Relaxed structures from a DFT study of Cl in place of one Rh atom 3.3 Å below the Si-terminated MnP-type RhSi(011) surface; axes b < a < c

They can include metastable forms, forms that only their symmetry keeps from distorting, and reference structures, such as a clean host or a free molecule. Many lattices were held, and may come from another functional. Learned potentials proposed many of the starting structures, and made any amorphous part.

A slab (1 Cl, 31 Rh and 32 Si atoms), relaxed in rev-vdW-DF2 with the first 20 atoms held:
64
Lattice="9.0261 0 0 -2.1576 8.7645 0 0 0 23.6" pbc="T T F"
Si 0.008 1.305 5.5
Si 6.682 4.062 5.5
Si 3.442 5.688 5.5
Si 1.09 8.444 5.5
Rh -0.078 3.615 6.226
Rh 4.418 3.594 6.226
Rh -1.174 7.976 6.226
Rh 3.356 7.998 6.226
Rh 2.271 1.739 6.491
Rh 6.801 1.761 6.491
Rh 1.209 6.143 6.491
Rh 5.705 6.121 6.491
Si 4.537 1.292 7.217
Si 2.185 4.05 7.217
Si -1.054 5.675 7.217
Si 5.619 8.432 7.217
Si 1.077 0.468 8.293
Si 7.751 3.225 8.293
Si 4.511 4.85 8.293
Si 2.159 7.607 8.293
Rh 5.5 2.734 9.059
Rh 1.021 2.767 9.061
Rh -0.09 7.117 9.06
Rh 4.455 7.149 9.056
Rh 3.346 0.878 9.28
Rh 7.892 0.926 9.28
Rh 2.304 5.307 9.276
Rh 6.781 5.262 9.274
Si 5.634 0.444 9.991
Si 3.268 3.191 10.002
Si 0.042 4.829 9.993
Si 6.699 7.575 10.005
Si -0.205 2.374 11.104
Si 5.583 4.024 11.1
Si 3.24 6.756 11.107
Si -0.003 8.396 11.106
Rh 2.061 1.942 11.83
Rh 6.541 1.932 11.824
Rh 0.963 6.292 11.817
Rh 5.504 6.318 11.841
Rh 4.421 0.05 12.011
Rh 8.948 0.082 12.031
Rh 7.844 4.437 12
Rh 3.356 4.458 12.042
Si 4.338 2.371 12.789
Si 1.076 3.989 12.786
Si -1.262 6.743 12.79
Si 4.527 8.376 12.79
Si 1.179 7.536 13.95
Si 0.936 1.417 13.989
Si 6.803 3.104 13.968
Si 4.381 5.655 13.984
Rh 3.353 1.145 14.487
Rh 2.116 5.313 14.536
Rh 6.706 5.403 14.528
Rh 7.685 0.928 14.576
Rh -0.007 3.519 14.819
Rh -1.074 7.927 14.824
Rh 3.401 7.893 14.78
Si 2.376 3.115 15.231
Si -0.077 5.842 15.347
Si 5.659 7.42 15.306
Si 5.467 1.417 15.489
Cl 5.537 2.123 17.452

A slab (1 Cl, 31 Rh and 32 Si atoms), relaxed in rev-vdW-DF2 with the first 20 atoms held:
64
Lattice="9.0261 0 0 -2.1576 8.7645 0 0 0 23.6" pbc="T T F"
Si 0.008 1.305 5.5
Si 6.682 4.062 5.5
Si 3.442 5.688 5.5
Si 1.09 8.444 5.5
Rh -0.078 3.615 6.226
Rh 4.418 3.594 6.226
Rh -1.174 7.976 6.226
Rh 3.356 7.998 6.226
Rh 2.271 1.739 6.491
Rh 6.801 1.761 6.491
Rh 1.209 6.143 6.491
Rh 5.705 6.121 6.491
Si 4.537 1.292 7.217
Si 2.185 4.05 7.217
Si -1.054 5.675 7.217
Si 5.619 8.432 7.217
Si 1.077 0.468 8.293
Si 7.751 3.225 8.293
Si 4.511 4.85 8.293
Si 2.159 7.607 8.293
Rh -0.096 7.121 9.042
Rh 5.499 2.738 9.06
Rh 1.022 2.769 9.059
Rh 4.46 7.146 9.065
Rh 3.347 0.88 9.272
Rh 7.901 0.924 9.275
Rh 2.309 5.301 9.284
Rh 6.78 5.262 9.278
Si 5.638 0.445 9.985
Si 3.266 3.193 10.004
Si 0.04 4.828 9.977
Si 6.701 7.575 10.014
Si -0.19 2.385 11.113
Si 5.589 4.018 11.111
Si 3.241 6.758 11.113
Si -0.007 8.404 11.096
Rh 2.074 1.949 11.82
Rh 6.564 1.911 11.808
Rh 0.97 6.302 11.789
Rh 5.503 6.326 11.838
Rh 4.414 0.056 11.989
Rh 8.956 0.091 12.038
Rh 7.844 4.444 11.999
Rh 3.34 4.49 12.077
Si 4.336 2.345 12.749
Si 1.091 4.07 12.785
Si -1.244 6.735 12.765
Si 4.517 8.383 12.8
Si 6.813 3.131 13.93
Si 1.248 7.43 13.943
Si 0.948 1.427 13.98
Si 4.22 5.817 14.003
Rh 3.284 1.042 14.52
Rh 6.669 5.446 14.507
Rh 7.722 0.95 14.571
Rh 4.484 3.579 14.734
Rh 0.02 3.632 14.784
Rh -1.019 7.892 14.762
Rh 3.398 7.912 14.825
Si 2.252 3.162 15.223
Si 5.495 1.485 15.32
Si 5.694 7.443 15.295
Si -0.26 5.799 15.626
Cl 0.183 6.058 17.648

A slab (1 Cl, 31 Rh and 32 Si atoms), relaxed in rev-vdW-DF2 with the first 20 atoms held:
64
Lattice="9.0261 0 0 -2.1576 8.7645 0 0 0 23.6" pbc="T T F"
Si 0.008 1.305 5.5
Si 6.682 4.062 5.5
Si 3.442 5.688 5.5
Si 1.09 8.444 5.5
Rh -0.078 3.615 6.226
Rh 4.418 3.594 6.226
Rh -1.174 7.976 6.226
Rh 3.356 7.998 6.226
Rh 2.271 1.739 6.491
Rh 6.801 1.761 6.491
Rh 1.209 6.143 6.491
Rh 5.705 6.121 6.491
Si 4.537 1.292 7.217
Si 2.185 4.05 7.217
Si -1.054 5.675 7.217
Si 5.619 8.432 7.217
Si 1.077 0.468 8.293
Si 7.751 3.225 8.293
Si 4.511 4.85 8.293
Si 2.159 7.607 8.293
Rh -0.079 7.11 9.04
Rh 1.026 2.757 9.068
Rh 5.502 2.762 9.083
Rh 4.413 7.183 9.119
Rh 2.279 5.3 9.18
Rh 3.352 0.907 9.276
Rh 7.913 0.905 9.294
Rh 6.777 5.269 9.305
Si 0.029 4.77 9.98
Si 5.63 0.508 10.079
Si 3.281 3.235 10.111
Si 6.712 7.571 10.08
Si 3.415 6.284 11.028
Si 0.083 8.384 11.019
Si -0.091 2.295 11.146
Si 5.685 3.923 11.182
Rh 1.03 6.046 11.689
Rh 6.662 1.732 11.899
Rh 2.204 1.901 11.884
Rh 5.587 6.276 12
Rh 7.916 4.302 12.068
Rh -1.992 8.733 12.179
Rh 3.509 4.335 12.338
Cl 2.069 7.99 12.545
Si 4.498 2.205 12.919
Si -1.047 6.611 12.855
Si 1.199 3.978 12.982
Si 4.769 8.349 12.981
Si 7.065 3.018 14.022
Si 1.228 1.335 14.055
Si 4.531 5.74 14.158
Rh 6.89 5.342 14.623
Rh 7.986 0.835 14.726
Rh 3.501 0.971 14.864
Rh 4.768 3.448 14.914
Rh -0.809 7.832 14.9
Rh 0.239 3.364 15.03
Rh 2.336 5.253 14.964
Rh 3.753 7.81 15.178
Si 5.81 1.407 15.443
Si 0.022 5.633 15.395
Si 2.523 2.981 15.536
Si 6.005 7.351 15.521
Si 1.469 7.465 15.457

A slab (1 Cl, 31 Rh and 32 Si atoms), relaxed in rev-vdW-DF2 with the first 20 atoms held:
64
Lattice="9.0261 0 0 -2.1576 8.7645 0 0 0 23.6" pbc="T T F"
Si 0.008 1.305 5.5
Si 6.682 4.062 5.5
Si 3.442 5.688 5.5
Si 1.09 8.444 5.5
Rh -0.078 3.615 6.226
Rh 4.418 3.594 6.226
Rh -1.174 7.976 6.226
Rh 3.356 7.998 6.226
Rh 2.271 1.739 6.491
Rh 6.801 1.761 6.491
Rh 1.209 6.143 6.491
Rh 5.705 6.121 6.491
Si 4.537 1.292 7.217
Si 2.185 4.05 7.217
Si -1.054 5.675 7.217
Si 5.619 8.432 7.217
Si 1.077 0.468 8.293
Si 7.751 3.225 8.293
Si 4.511 4.85 8.293
Si 2.159 7.607 8.293
Rh -0.097 7.106 9.013
Rh 4.429 7.169 8.989
Rh 1.025 2.769 9.071
Rh 5.499 2.759 9.078
Rh 2.275 5.313 9.241
Rh 3.343 0.887 9.26
Rh 7.927 0.908 9.292
Rh 6.781 5.255 9.311
Si 5.66 0.503 10.008
Si 3.279 3.189 10.124
Si 0.049 4.82 10.08
Si 6.682 7.538 10.082
Si 3.668 6.174 10.962
Si 0.014 8.264 11.049
Si -0.035 2.268 11.163
Si 5.797 3.844 11.208
Rh 6.735 1.715 11.945
Rh 2.258 1.78 11.925
Rh 1.153 6.179 12.002
Cl 2.551 8.013 11.974
Rh 5.733 6.143 12.082
Rh -0.959 4.302 12.174
Rh -2.051 8.717 12.152
Rh 3.573 4.254 12.313
Si 4.534 2.113 12.923
Si 1.263 3.831 12.979
Si -1.021 6.641 12.961
Si 4.82 8.234 13.042
Si 1.197 1.222 14.091
Si 7.067 2.937 14.087
Si 4.595 5.61 14.183
Si 1.413 7.255 14.381
Rh 3.531 0.836 14.749
Rh 6.954 5.247 14.738
Rh 7.978 0.736 14.788
Rh 2.344 5.115 14.818
Rh 0.236 3.298 15.04
Rh 4.773 3.337 14.959
Rh -0.83 7.747 15.027
Rh 3.682 7.691 15.074
Si 5.77 1.264 15.445
Si 2.518 2.848 15.483
Si 0.103 5.583 15.584
Si 5.951 7.243 15.557
